Relaxed structures from a DFT study of these cases:
- tricarbonyl(trimethylenemethane)ruthenium adsorbed on a full inhibitor layer of butanethiol (bound by BuSH + OH* → C4H9S* + H2O; 3.1 per nm²) on amorphous Ta2O5 with 4.7 OH per nm²
- the reaction O-H* + Ru(tmm)(CO)3 → O-Ru(CO)3(tmm·H)* (Ru(tmm)(CO)3 = tricarbonyl(trimethylenemethane)ruthenium) at a full inhibitor layer of butanethiol (bound by BuSH + OH* → C4H9S* + H2O; 3.1 per nm²) on amorphous Ta2O5 with 4.7 OH per nm²
- the reaction Ru(tmm)(CO)3 → Ru(tmm)(CO)2* + CO (Ru(tmm)(CO)3 = tricarbonyl(trimethylenemethane)ruthenium) at a full inhibitor layer of butanethiol (bound by BuSH + OH* → C4H9S* + H2O; 3.1 per nm²) on amorphous Ta2O5 with 4.7 OH per nm²
- the reaction [C4H9S]* + Ru(tmm)(CO)3 → [C4H9S]Ru(tmm)(CO)2* + CO (Ru(tmm)(CO)3 = tricarbonyl(trimethylenemethane)ruthenium) at a full inhibitor layer of butanethiol (bound by BuSH + OH* → C4H9S* + H2O; 3.1 per nm²) on amorphous Ta2O5 with 4.7 OH per nm²
- tricarbonyl(trimethylenemethane)ruthenium adsorbed on a full inhibitor layer of butanethiol (bound by BuSH + OH* → C4H9S* + H2O; 3.1 per nm²), less one molecule per cell, on amorphous Ta2O5 with 4.7 OH per nm²
- the reaction O-H* + Ru(tmm)(CO)3 → O-Ru(CO)3(tmm·H)* (Ru(tmm)(CO)3 = tricarbonyl(trimethylenemethane)ruthenium) at a full inhibitor layer of butanethiol (bound by BuSH + OH* → C4H9S* + H2O; 3.1 per nm²), less one molecule per cell, on amorphous Ta2O5 with 4.7 OH per nm²
- the reaction [C4H9S]* + Ru(tmm)(CO)3 → [C4H9S]Ru(tmm)(CO)2* + CO (Ru(tmm)(CO)3 = tricarbonyl(trimethylenemethane)ruthenium) at a full inhibitor layer of butanethiol (bound by BuSH + OH* → C4H9S* + H2O; 3.1 per nm²), less one molecule per cell, on amorphous Ta2O5 with 4.7 OH per nm²
- the reaction Ru(tmm)(CO)3 → Ru(tmm)(CO)2* + CO (Ru(tmm)(CO)3 = tricarbonyl(trimethylenemethane)ruthenium) at a full inhibitor layer of butanethiol (bound by BuSH + OH* → C4H9S* + H2O; 3.1 per nm²), less one molecule per cell, on amorphous Ta2O5 with 4.7 OH per nm²

They can include metastable forms and reference structures, such as a clean host or a free molecule. Learned potentials proposed many of the starting structures, and made any amorphous part.

A slab (C19H42O66RuS3Ta24), relaxed in r2SCAN+rVV10 with the first 49 atoms held:
155
Lattice="11.1278 0 0 -0.443 11.4116 0 0 0 30" pbc="T T F"
H 3.724 9.519 6
H 2.882 7.387 6.176
O 2.842 9.295 6.318
O 2.924 6.495 6.567
H 0.595 9.244 6.573
H 1.854 0.684 7.546
O 0.745 9.534 7.479
H 6.773 5.905 7.679
O 9.882 7.999 7.74
O 7.698 6.181 7.752
O 4.599 10.291 7.785
O 2.536 0.328 8.125
O 4.84 5.154 8.054
Ta 2.679 9.712 8.248
Ta 3.183 6.081 8.387
O 7.596 0.341 8.471
O 9.711 10.951 8.577
H 5.228 4.593 8.747
O 1.61 5.16 8.701
O 10.525 2.332 8.774
O 10.202 5.142 8.752
Ta 9.133 6.652 8.841
O 3.209 7.957 8.753
Ta 5.841 0.005 9.033
O 1.934 2.64 8.963
Ta 10.502 9.309 9.037
O 4.866 1.625 9.154
Ta 9.224 1.087 9.33
Ta 0.371 3.85 9.551
O 7.918 2.576 9.663
O 1.227 9.525 9.707
Ta 3.028 1.444 9.814
O 8.508 8.423 9.819
O 3.427 10.754 9.916
O -0.254 7.551 10.129
O 3.652 5.793 10.381
O 8.093 5.995 10.474
O 5.946 4.169 10.618
O 5.814 10.594 10.649
Ta 7.89 4.029 10.814
O 9.86 3.814 10.904
O 9.649 0.663 11.041
O 5.704 8.032 10.97
O 10.435 9.963 11.014
O 1.763 1.004 11.234
O 3.557 2.826 11.165
O 1.224 3.877 11.188
Ta 7.494 7.897 11.373
O 2.809 8.551 11.393
Ta 4.317 4.609 11.555
Ta 0.804 8.424 11.559
Ta 4.366 9.516 11.563
Ta -0.214 11.393 12.232
O 1.301 6.807 12.495
O 7.651 9.401 12.489
O 3.81 11.179 12.527
O -0.029 2.023 12.589
O 8.005 3.499 12.584
Ta 1.958 2.723 12.712
O 10.202 8.048 12.687
O 0.999 9.971 12.724
O 2.897 4.63 12.933
O 5.366 5.507 12.886
Ta 10.015 3.577 12.989
O 9.947 5.405 13.022
O 7.672 6.82 13.02
O 4.81 8.925 13.292
O 3.61 2.318 13.646
O 9.7 11.017 13.659
O 1.685 0.873 13.775
O 0.794 3.924 13.862
Ta 3.549 0.419 14.088
Ta 1.692 5.801 14.086
Ta 9.603 7.039 14.092
O 7.355 0.263 14.171
Ta 8.114 10.21 14.184
Ta 6.468 5.898 14.343
O 2.914 7.224 14.59
O 9.389 3.132 14.769
O 0.096 6.622 14.936
O 8.705 8.529 14.97
O 3.04 10.112 15.027
Ta 4.12 8.556 15.071
O 6.314 4.217 15.237
O 8.31 5.691 15.18
O 5.559 7.116 15.318
O 4.958 0.853 15.398
O 6.056 9.683 15.448
H 2.273 2.655 15.751
Ta 8.053 3.781 15.905
Ta 6.673 0.425 16.016
O 8.216 10.979 16.133
S 2.63 4.999 16.209
H 6.386 9.159 16.195
H 10.762 9.373 16.362
O 7.413 2.11 16.528
C 2.166 3.286 16.634
H 1.113 3.264 16.931
H 8.596 10.481 16.872
H 3.043 0.675 17.327
H 0.104 7.132 17.294
C -0.136 9.802 17.331
H 4.115 2.892 17.431
H -0.033 10.881 17.361
O 7.389 7.821 17.522
S 3.859 8.67 17.519
H 5.227 6.691 17.727
O 5.822 11.136 17.72
C 3.072 2.793 17.752
H 5.262 10.35 17.915
S 8.81 4.624 17.966
C 8.314 8.213 18.079
C 2.806 1.349 18.161
C 0.32 7.615 18.239
C 0.607 9.012 18.263
H 1.734 1.218 18.363
H 9.593 2.37 18.435
H 3.619 6.468 18.395
C 4.465 7.155 18.351
H 2.955 3.448 18.623
C 9.102 3.141 19.031
H 0.252 4.649 19.033
H 0.769 6.987 19
Ru 9.797 8.919 19.038
H 4.683 1.151 19.217
H 8.127 2.766 19.338
C 3.623 0.952 19.384
H 0.747 3.014 19.414
C 0.741 9.581 19.567
H 3.082 11.3 19.609
C 4.994 7.462 19.741
H 5.753 8.251 19.69
C 8.939 10.507 19.682
H 0.841 10.654 19.662
C 0.265 3.903 19.835
H 6.463 5.897 19.814
O 8.923 0.062 20.09
C 9.962 3.546 20.218
H 3.307 1.521 20.263
H 4.87 5.399 20.347
H 1.205 8.989 20.347
C 5.593 6.222 20.397
H 4.182 7.859 20.362
C 9.541 7.832 20.588
H 9.49 4.387 20.738
H 2.102 4.666 20.707
H 9.966 2.706 20.922
C 1.081 4.424 21.01
H 0.63 5.328 21.428
O 9.445 7.142 21.496
H 1.139 3.685 21.813
C 5.994 6.469 21.845
H 6.69 7.307 21.921
H 6.479 5.596 22.284
H 5.12 6.71 22.456

A slab (C19H42O66RuS3Ta24), relaxed in r2SCAN+rVV10 with the first 49 atoms held:
155
Lattice="11.1278 0 0 -0.443 11.4116 0 0 0 30" pbc="T T F"
H 3.724 9.519 6
H 2.882 7.387 6.176
O 2.842 9.295 6.318
O 2.924 6.495 6.567
H 0.595 9.244 6.573
H 1.854 0.684 7.546
O 0.745 9.534 7.479
H 6.773 5.905 7.679
O 9.882 7.999 7.74
O 7.698 6.181 7.752
O 4.599 10.291 7.785
O 2.536 0.328 8.125
O 4.84 5.154 8.054
Ta 2.679 9.712 8.248
Ta 3.183 6.081 8.387
O 7.596 0.341 8.471
O 9.711 10.951 8.577
H 5.228 4.593 8.747
O 1.61 5.16 8.701
O 10.525 2.332 8.774
O 10.202 5.142 8.752
Ta 9.133 6.652 8.841
O 3.209 7.957 8.753
Ta 5.841 0.005 9.033
O 1.934 2.64 8.963
Ta 10.502 9.309 9.037
O 4.866 1.625 9.154
Ta 9.224 1.087 9.33
Ta 0.371 3.85 9.551
O 7.918 2.576 9.663
O 1.227 9.525 9.707
Ta 3.028 1.444 9.814
O 8.508 8.423 9.819
O 3.427 10.754 9.916
O -0.254 7.551 10.129
O 3.652 5.793 10.381
O 8.093 5.995 10.474
O 5.946 4.169 10.618
O 5.814 10.594 10.649
Ta 7.89 4.029 10.814
O 9.86 3.814 10.904
O 9.649 0.663 11.041
O 5.704 8.032 10.97
O 10.435 9.963 11.014
O 1.763 1.004 11.234
O 3.557 2.826 11.165
O 1.224 3.877 11.188
Ta 7.494 7.897 11.373
O 2.809 8.551 11.393
Ta 4.316 4.608 11.556
Ta 0.804 8.424 11.558
Ta 4.365 9.519 11.561
Ta -0.213 11.393 12.231
O 1.299 6.805 12.49
O 7.654 9.402 12.487
O 3.806 11.182 12.525
O -0.028 2.025 12.587
O 8.006 3.503 12.585
Ta 1.958 2.727 12.715
O 10.204 8.048 12.687
O 0.999 9.972 12.724
O 2.896 4.63 12.929
O 5.373 5.489 12.893
Ta 10.018 3.58 12.983
O 9.949 5.408 13.021
O 7.672 6.822 13.025
O 4.814 8.933 13.289
O 3.605 2.319 13.655
O 9.699 11.023 13.658
O 1.679 0.873 13.776
O 0.793 3.927 13.862
Ta 3.544 0.418 14.088
Ta 1.694 5.81 14.088
Ta 9.606 7.04 14.093
O 7.35 0.261 14.166
Ta 8.115 10.212 14.182
Ta 6.47 5.891 14.35
O 2.92 7.228 14.573
O 9.388 3.117 14.76
O 0.099 6.622 14.939
O 8.714 8.534 14.968
O 3.028 10.107 15.022
Ta 4.124 8.563 15.065
O 8.322 5.685 15.18
O 6.326 4.226 15.27
O 5.55 7.11 15.311
O 4.948 0.845 15.402
O 6.057 9.674 15.441
H 2.09 2.692 15.791
Ta 8.078 3.781 15.91
Ta 6.67 0.429 16.01
O 8.207 10.977 16.134
S 2.662 5.01 16.196
H 6.391 9.154 16.187
O 7.407 2.111 16.52
H 10.739 9.504 16.505
C 2.083 3.344 16.667
H 8.572 10.472 16.876
H 1.045 3.418 17.008
H 2.7 0.688 17.33
H 0.073 7.238 17.342
H 4.023 2.801 17.393
O 7.448 7.607 17.39
S 3.826 8.678 17.511
C -0.24 9.886 17.509
H -0.169 10.964 17.601
H 4.92 6.527 17.657
O 5.813 11.121 17.705
C 2.988 2.787 17.754
H 5.204 10.364 17.871
S 8.949 4.546 17.96
C 8.278 8.097 18.013
H 9.722 2.239 18.119
C 2.623 1.372 18.187
C 0.223 7.669 18.325
C 4.603 7.268 18.39
C 0.472 9.069 18.444
H 1.571 1.349 18.502
H 2.955 3.452 18.625
C 9.372 2.979 18.842
H 2.79 6.243 18.856
H 5.488 7.653 18.899
H 4.571 0.938 19.02
H 0.63 7.004 19.077
Ru 9.624 8.88 19.093
C 3.522 0.877 19.313
H 8.453 2.602 19.292
H 0.238 3.567 19.395
C 3.648 6.655 19.395
H 4.706 4.79 19.51
H 2.871 11.248 19.569
C 8.566 10.353 19.727
C 0.518 9.573 19.779
C 10.439 3.254 19.89
H 0.588 10.643 19.932
H 10.929 1.171 20.099
H 3.268 7.43 20.071
O 7.918 11.208 20.125
H 3.391 1.484 20.212
C 4.326 5.551 20.2
H 10.126 4.089 20.526
C 9.3 7.728 20.582
H 0.95 8.952 20.555
H 2.482 4.534 20.7
H 5.201 5.958 20.72
C 10.692 2.02 20.751
H 1.629 2.442 21.25
C 3.374 4.916 21.203
H 9.768 1.75 21.27
O 9.141 7.003 21.452
H 3.838 4.084 21.736
C 0.687 2.226 21.756
H 3.041 5.646 21.946
H 0.836 1.338 22.373
H 0.47 3.065 22.421

A slab (C19H42O66RuS3Ta24), relaxed in r2SCAN+rVV10 with the first 49 atoms held:
155
Lattice="11.1278 0 0 -0.443 11.4116 0 0 0 30" pbc="T T F"
H 3.724 9.519 6
H 2.882 7.387 6.176
O 2.842 9.295 6.318
O 2.924 6.495 6.567
H 0.595 9.244 6.573
H 1.854 0.684 7.546
O 0.745 9.534 7.479
H 6.773 5.905 7.679
O 9.882 7.999 7.74
O 7.698 6.181 7.752
O 4.599 10.291 7.785
O 2.536 0.328 8.125
O 4.84 5.154 8.054
Ta 2.679 9.712 8.248
Ta 3.183 6.081 8.387
O 7.596 0.341 8.471
O 9.711 10.951 8.577
H 5.228 4.593 8.747
O 1.61 5.16 8.701
O 10.525 2.332 8.774
O 10.202 5.142 8.752
Ta 9.133 6.652 8.841
O 3.209 7.957 8.753
Ta 5.841 0.005 9.033
O 1.934 2.64 8.963
Ta 10.502 9.309 9.037
O 4.866 1.625 9.154
Ta 9.224 1.087 9.33
Ta 0.371 3.85 9.551
O 7.918 2.576 9.663
O 1.227 9.525 9.707
Ta 3.028 1.444 9.814
O 8.508 8.423 9.819
O 3.427 10.754 9.916
O -0.254 7.551 10.129
O 3.652 5.793 10.381
O 8.093 5.995 10.474
O 5.946 4.169 10.618
O 5.814 10.594 10.649
Ta 7.89 4.029 10.814
O 9.86 3.814 10.904
O 9.649 0.663 11.041
O 5.704 8.032 10.97
O 10.435 9.963 11.014
O 1.763 1.004 11.234
O 3.557 2.826 11.165
O 1.224 3.877 11.188
Ta 7.494 7.897 11.373
O 2.809 8.551 11.393
Ta 4.317 4.61 11.556
Ta 0.804 8.425 11.559
Ta 4.366 9.517 11.564
Ta -0.212 11.392 12.232
O 1.303 6.809 12.498
O 7.652 9.401 12.49
O 3.815 11.183 12.525
O -0.026 2.022 12.588
O 8.006 3.5 12.583
Ta 1.961 2.724 12.712
O 10.202 8.048 12.688
O 1 9.972 12.723
O 2.894 4.632 12.929
O 5.364 5.507 12.89
Ta 10.02 3.578 12.981
O 9.949 5.406 13.018
O 7.668 6.82 13.023
O 4.808 8.925 13.293
O 3.614 2.324 13.646
O 9.702 11.015 13.66
O 1.69 0.875 13.774
O 0.794 3.924 13.862
Ta 3.556 0.424 14.086
Ta 1.689 5.802 14.089
Ta 9.601 7.037 14.091
O 7.36 0.263 14.176
Ta 8.116 10.209 14.186
Ta 6.462 5.897 14.351
O 2.906 7.229 14.6
O 9.388 3.117 14.753
O 0.093 6.615 14.939
O 8.703 8.525 14.973
O 3.041 10.117 15.016
Ta 4.118 8.558 15.073
O 6.314 4.219 15.244
O 8.313 5.685 15.176
O 5.551 7.114 15.329
O 4.961 0.853 15.401
O 6.051 9.684 15.454
H 2.281 2.645 15.763
Ta 8.063 3.775 15.894
Ta 6.676 0.426 16.02
O 8.218 10.974 16.137
S 2.661 4.993 16.194
H 6.379 9.16 16.201
H -0.349 9.277 16.379
O 7.411 2.114 16.531
C 2.175 3.29 16.637
H 1.119 3.284 16.926
H 8.594 10.469 16.872
H 3.066 0.683 17.343
H 0.027 7.026 17.33
C -0.113 9.702 17.348
H 0.034 10.776 17.373
H 4.113 2.905 17.466
O 7.336 7.819 17.54
S 3.838 8.722 17.518
O 5.827 11.144 17.727
C 3.064 2.8 17.77
H 5.076 6.673 17.813
S 8.897 4.606 17.925
H 5.267 10.36 17.927
C 8.272 8.203 18.084
C 2.803 1.352 18.172
C 0.252 7.505 18.274
C 0.591 8.891 18.292
H 1.729 1.209 18.352
H 3.431 6.56 18.422
C 4.321 7.193 18.401
H 9.435 2.31 18.51
H 2.929 3.453 18.64
H 0.662 6.865 19.047
Ru 9.769 8.877 19.045
C 9 3.148 19.056
H 0.301 4.425 19.127
H 5.672 4.855 19.148
H 4.66 1.177 19.267
H 7.98 2.884 19.334
C 3.598 0.964 19.412
H 0.595 2.755 19.565
C 0.731 9.465 19.593
H 3.066 11.31 19.634
H 0.874 10.535 19.677
C 8.966 10.505 19.653
C 4.798 7.508 19.81
H 5.75 8.049 19.766
C 0.194 3.702 19.944
O 8.983 0.081 20.047
H 6.949 5.729 19.988
C 5.972 5.255 20.12
H 3.257 1.528 20.285
C 9.844 3.513 20.266
H 4.08 8.183 20.288
H 1.161 8.863 20.384
C 9.423 7.834 20.608
H 9.442 4.419 20.732
C 4.952 6.248 20.663
H 6.098 4.41 20.799
H 3.975 5.759 20.752
H 2.061 4.254 20.906
H 9.73 2.707 21
C 1.001 4.161 21.149
H 0.652 5.133 21.507
O 9.253 7.179 21.531
H 5.238 6.546 21.677
H 0.911 3.455 21.978

A slab (C12H36O63S3Ta24), relaxed in r2SCAN+rVV10 with the first 49 atoms held:
138
Lattice="11.1278 0 0 -0.443 11.4116 0 0 0 30" pbc="T T F"
H 3.724 9.519 6
H 2.882 7.387 6.176
O 2.842 9.295 6.318
O 2.924 6.495 6.567
H 0.595 9.244 6.573
H 1.854 0.684 7.546
O 0.745 9.534 7.479
H 6.773 5.905 7.679
O 9.882 7.999 7.74
O 7.698 6.181 7.752
O 4.599 10.291 7.785
O 2.536 0.328 8.125
O 4.84 5.154 8.054
Ta 2.679 9.712 8.248
Ta 3.183 6.081 8.387
O 7.596 0.341 8.471
O 9.711 10.951 8.577
H 5.228 4.593 8.747
O 1.61 5.16 8.701
O 10.525 2.332 8.774
O 10.202 5.142 8.752
Ta 9.133 6.652 8.841
O 3.209 7.957 8.753
Ta 5.841 0.005 9.033
O 1.934 2.64 8.963
Ta 10.502 9.309 9.037
O 4.866 1.625 9.154
Ta 9.224 1.087 9.33
Ta 0.371 3.85 9.551
O 7.918 2.576 9.663
O 1.227 9.525 9.707
Ta 3.028 1.444 9.814
O 8.508 8.423 9.819
O 3.427 10.754 9.916
O -0.254 7.551 10.129
O 3.652 5.793 10.381
O 8.093 5.995 10.474
O 5.946 4.169 10.618
O 5.814 10.594 10.649
Ta 7.89 4.029 10.814
O 9.86 3.814 10.904
O 9.649 0.663 11.041
O 5.704 8.032 10.97
O 10.435 9.963 11.014
O 1.763 1.004 11.234
O 3.557 2.826 11.165
O 1.224 3.877 11.188
Ta 7.494 7.897 11.373
O 2.809 8.551 11.393
Ta 4.316 4.609 11.554
Ta 0.804 8.421 11.564
Ta 4.365 9.516 11.562
Ta -0.215 11.394 12.233
O 1.309 6.809 12.502
O 7.652 9.399 12.494
O 3.797 11.169 12.535
O -0.032 2.026 12.586
O 8.003 3.513 12.587
Ta 1.956 2.723 12.709
O 10.216 8.058 12.711
O 1.007 9.977 12.717
O 2.903 4.619 12.934
O 5.367 5.517 12.877
Ta 10.02 3.587 12.988
O 9.947 5.416 13.025
O 7.689 6.821 13.017
O 4.82 8.926 13.29
O 3.602 2.299 13.648
O 9.702 11.01 13.661
O 1.668 0.868 13.776
O 0.792 3.931 13.849
Ta 3.527 0.406 14.092
Ta 1.704 5.802 14.1
Ta 9.619 7.042 14.114
O 7.373 0.271 14.18
Ta 8.119 10.201 14.189
Ta 6.485 5.893 14.324
O 2.946 7.201 14.6
O 9.392 3.135 14.764
O 0.112 6.61 14.943
O 8.69 8.524 14.993
O 3.041 10.093 15.048
Ta 4.135 8.556 15.067
O 6.32 4.213 15.224
O 8.324 5.683 15.179
O 5.61 7.134 15.293
O 4.945 0.846 15.389
O 6.058 9.693 15.438
H 2.007 2.662 15.674
Ta 8.052 3.78 15.901
Ta 6.66 0.435 16.006
S 2.636 4.935 16.197
H 6.38 9.179 16.191
O 8.206 10.971 16.151
O 7.402 2.114 16.53
C 1.978 3.274 16.575
H 0.927 3.372 16.862
H 8.497 10.424 16.886
H 2.603 0.561 17.02
H 3.848 2.634 17.416
H 4.678 6.229 17.477
S 3.993 8.532 17.533
C 2.784 2.607 17.677
O 5.801 11.136 17.708
C 2.354 1.162 17.905
H 5.257 10.336 17.896
H 1.262 1.112 17.997
S 8.783 4.643 17.965
H 6.005 7.271 18.014
C 4.936 7.068 18.123
H 9.075 2.33 18.647
H 2.675 3.179 18.606
C 3.012 0.546 19.132
H 4.1 0.602 19.054
H 0.216 4.312 19.15
C 8.773 3.239 19.166
H 2.298 10.907 19.249
H 5.013 4.636 19.374
H 0.317 2.597 19.5
H 7.742 3.12 19.5
C 4.601 6.735 19.566
H 3.519 6.59 19.662
H 6.406 5.594 19.834
C 0.055 3.568 19.937
H 2.714 1.08 20.038
C 5.332 5.47 20.011
H 4.867 7.572 20.22
C 9.709 3.546 20.324
H 2.016 3.85 20.821
H 9.427 4.502 20.78
H 9.545 2.777 21.088
C 0.966 3.865 21.119
H 0.755 4.851 21.539
C 5.083 5.133 21.475
H 4.016 5.016 21.676
H 5.58 4.205 21.762
H 0.836 3.128 21.915
H 5.455 5.927 22.127

A slab (C12H36O63S3Ta24), relaxed in r2SCAN+rVV10 with the first 49 atoms held:
138
Lattice="11.1278 0 0 -0.443 11.4116 0 0 0 30" pbc="T T F"
H 3.724 9.519 6
H 2.882 7.387 6.176
O 2.842 9.295 6.318
O 2.924 6.495 6.567
H 0.595 9.244 6.573
H 1.854 0.684 7.546
O 0.745 9.534 7.479
H 6.773 5.905 7.679
O 9.882 7.999 7.74
O 7.698 6.181 7.752
O 4.599 10.291 7.785
O 2.536 0.328 8.125
O 4.84 5.154 8.054
Ta 2.679 9.712 8.248
Ta 3.183 6.081 8.387
O 7.596 0.341 8.471
O 9.711 10.951 8.577
H 5.228 4.593 8.747
O 1.61 5.16 8.701
O 10.525 2.332 8.774
O 10.202 5.142 8.752
Ta 9.133 6.652 8.841
O 3.209 7.957 8.753
Ta 5.841 0.005 9.033
O 1.934 2.64 8.963
Ta 10.502 9.309 9.037
O 4.866 1.625 9.154
Ta 9.224 1.087 9.33
Ta 0.371 3.85 9.551
O 7.918 2.576 9.663
O 1.227 9.525 9.707
Ta 3.028 1.444 9.814
O 8.508 8.423 9.819
O 3.427 10.754 9.916
O -0.254 7.551 10.129
O 3.652 5.793 10.381
O 8.093 5.995 10.474
O 5.946 4.169 10.618
O 5.814 10.594 10.649
Ta 7.89 4.029 10.814
O 9.86 3.814 10.904
O 9.649 0.663 11.041
O 5.704 8.032 10.97
O 10.435 9.963 11.014
O 1.763 1.004 11.234
O 3.557 2.826 11.165
O 1.224 3.877 11.188
Ta 7.494 7.897 11.373
O 2.809 8.551 11.393
Ta 4.316 4.611 11.555
Ta 0.805 8.424 11.564
Ta 4.366 9.515 11.552
Ta -0.218 11.399 12.23
O 1.305 6.812 12.508
O 7.66 9.398 12.489
O 3.789 11.171 12.511
O -0.042 2.03 12.585
O 8 3.506 12.588
Ta 1.949 2.725 12.713
O 10.218 8.063 12.72
O 1.011 9.982 12.712
O 2.904 4.617 12.936
O 5.359 5.541 12.872
Ta 10.01 3.587 13
O 9.939 5.418 13.022
O 7.687 6.826 13.021
O 4.829 8.937 13.283
O 3.586 2.292 13.655
O 9.707 11.008 13.663
O 1.648 0.869 13.774
O 0.788 3.934 13.853
Ta 3.508 0.389 14.068
Ta 1.706 5.799 14.101
Ta 9.62 7.039 14.114
O 7.374 0.255 14.16
Ta 8.127 10.195 14.186
Ta 6.476 5.909 14.323
O 2.976 7.183 14.569
O 9.39 3.165 14.786
O 0.109 6.598 14.948
O 8.69 8.517 14.998
O 3.016 10.079 15.017
Ta 4.134 8.555 15.052
O 6.294 4.213 15.19
O 8.311 5.684 15.184
O 4.941 0.811 15.348
O 5.601 7.129 15.324
O 6.059 9.677 15.432
Ta 8.009 3.789 15.898
Ta 6.649 0.419 15.981
H 1.787 2.684 15.979
O 8.2 10.966 16.144
S 2.616 4.95 16.215
H 6.379 9.165 16.187
O 7.368 2.108 16.488
C 1.684 3.462 16.741
H 0.627 3.732 16.792
H 8.483 10.417 16.879
H 3.571 1.506 17.34
H 4.797 6.377 17.508
S 3.89 8.616 17.502
H 4.289 3.063 17.678
O 5.79 11.14 17.692
H 5.205 10.37 17.879
S 8.534 4.624 18.039
C 3.566 2.332 18.06
C 2.177 2.953 18.089
C 4.743 7.173 18.251
H 1.463 2.199 18.443
H 5.758 7.477 18.514
H 8.136 2.349 18.789
H 2.15 3.771 18.819
H 2.962 6.413 19.13
C 8.074 3.323 19.272
H 4.993 1.365 19.381
C 3.997 1.809 19.424
H 10.824 3.703 19.424
H 4.793 4.711 19.4
H 7.034 3.512 19.538
C 3.965 6.692 19.465
H 10.441 2.02 19.716
H 3.307 1.039 19.78
C 4.632 5.498 20.146
H 6.721 6.128 20.127
H 4.009 2.61 20.168
C 10.428 3.015 20.177
H 3.848 7.511 20.183
C 8.986 3.395 20.484
C 5.947 5.835 20.841
H 8.947 4.399 20.921
H 3.933 5.084 20.88
H 8.576 2.711 21.237
H 1.221 2.761 21.152
C 0.194 3.028 21.407
H 6.328 4.98 21.403
H 5.813 6.659 21.546
H 0.212 4.019 21.867
H 10.969 2.32 22.16

A slab (C19H42O66RuS3Ta24), relaxed in r2SCAN+rVV10 with the first 49 atoms held:
155
Lattice="11.1278 0 0 -0.443 11.4116 0 0 0 30" pbc="T T F"
H 3.724 9.519 6
H 2.882 7.387 6.176
O 2.842 9.295 6.318
O 2.924 6.495 6.567
H 0.595 9.244 6.573
H 1.854 0.684 7.546
O 0.745 9.534 7.479
H 6.773 5.905 7.679
O 9.882 7.999 7.74
O 7.698 6.181 7.752
O 4.599 10.291 7.785
O 2.536 0.328 8.125
O 4.84 5.154 8.054
Ta 2.679 9.712 8.248
Ta 3.183 6.081 8.387
O 7.596 0.341 8.471
O 9.711 10.951 8.577
H 5.228 4.593 8.747
O 1.61 5.16 8.701
O 10.525 2.332 8.774
O 10.202 5.142 8.752
Ta 9.133 6.652 8.841
O 3.209 7.957 8.753
Ta 5.841 0.005 9.033
O 1.934 2.64 8.963
Ta 10.502 9.309 9.037
O 4.866 1.625 9.154
Ta 9.224 1.087 9.33
Ta 0.371 3.85 9.551
O 7.918 2.576 9.663
O 1.227 9.525 9.707
Ta 3.028 1.444 9.814
O 8.508 8.423 9.819
O 3.427 10.754 9.916
O -0.254 7.551 10.129
O 3.652 5.793 10.381
O 8.093 5.995 10.474
O 5.946 4.169 10.618
O 5.814 10.594 10.649
Ta 7.89 4.029 10.814
O 9.86 3.814 10.904
O 9.649 0.663 11.041
O 5.704 8.032 10.97
O 10.435 9.963 11.014
O 1.763 1.004 11.234
O 3.557 2.826 11.165
O 1.224 3.877 11.188
Ta 7.494 7.897 11.373
O 2.809 8.551 11.393
Ta 4.315 4.608 11.554
Ta 0.809 8.422 11.555
Ta 4.37 9.518 11.554
Ta -0.207 11.386 12.228
O 1.302 6.791 12.473
O 7.661 9.365 12.518
O 3.842 11.199 12.508
O -0.027 2.012 12.607
O 8.011 3.487 12.58
Ta 1.965 2.724 12.717
O 10.226 8.049 12.703
O 1.001 9.97 12.724
O 2.887 4.634 12.916
O 5.354 5.504 12.897
Ta 10.019 3.571 12.979
O 9.959 5.399 13
O 7.67 6.786 13.014
O 4.807 8.941 13.287
O 3.627 2.353 13.647
O 9.705 10.998 13.661
O 1.727 0.884 13.767
O 0.805 3.914 13.883
O 7.333 0.23 14.14
Ta 3.613 0.452 14.077
Ta 1.692 5.808 14.071
Ta 9.609 7.015 14.079
Ta 8.123 10.211 14.246
Ta 6.452 5.908 14.348
O 2.871 7.295 14.525
O 9.376 3.143 14.755
O 0.096 6.581 14.941
O 8.667 8.469 14.95
O 3.021 10.149 15.017
Ta 4.09 8.589 15.05
O 6.306 4.214 15.243
O 8.307 5.677 15.182
O 5.538 7.135 15.313
H 10.544 0.804 15.42
O 5.013 0.87 15.366
O 5.988 9.679 15.463
H -0.069 9.865 15.644
H 2.717 2.758 15.873
Ta 8.043 3.787 15.899
Ta 6.738 0.407 16.016
H 0.861 1.535 16.068
S 2.866 5.147 16.129
H 6.288 9.185 16.235
O 8.164 10.879 16.174
C 11.038 1.075 16.343
O 7.457 2.101 16.546
C 2.581 3.447 16.71
C -0.019 10.008 16.718
H 10.452 1.829 16.87
H 1.55 3.369 17.061
H 0.669 9.341 17.229
C -0.222 11.325 17.22
H 4.584 3.188 17.43
O 7.596 7.453 17.441
C 8.212 8.412 17.485
S 3.724 8.697 17.509
H 3.495 0.97 17.685
H 5.096 6.721 17.684
O 5.72 11.156 17.697
C 3.563 3.121 17.826
Ru 9.185 10.005 17.912
H 5.081 10.42 17.85
S 8.782 4.617 17.985
C 3.336 1.746 18.443
C 4.48 7.28 18.388
C 0.119 0.099 18.605
H 9.177 2.303 18.583
H 3.483 3.889 18.605
H 3.658 6.625 18.681
H 2.289 1.662 18.757
H 10.946 1.068 18.98
H 0.484 3.069 19.083
C 8.879 3.189 19.144
C 10.055 8.988 19.196
C 7.949 10.677 19.247
H 5.295 1.583 19.35
H 0.141 4.768 19.258
H 6.049 8.446 19.281
H 0.268 10.916 19.29
H 7.873 3.015 19.529
H 6.505 5.953 19.53
C 4.246 1.494 19.638
C 5.288 7.723 19.595
C 0.148 3.821 19.805
H 4.106 0.49 20.044
O 10.573 8.321 19.967
O 7.414 11.078 20.17
C 9.861 3.49 20.267
C 5.965 6.54 20.281
H 4.644 8.254 20.304
H 4.047 2.214 20.436
H 2.132 4.169 20.614
H 5.199 5.877 20.699
H 9.882 2.607 20.92
H 9.476 4.314 20.878
C 1.134 3.896 20.962
H 7.737 7.588 20.955
C 6.93 6.978 21.374
H 1.212 2.937 21.48
H 0.821 4.645 21.694
H 7.39 6.124 21.874
H 6.425 7.579 22.134
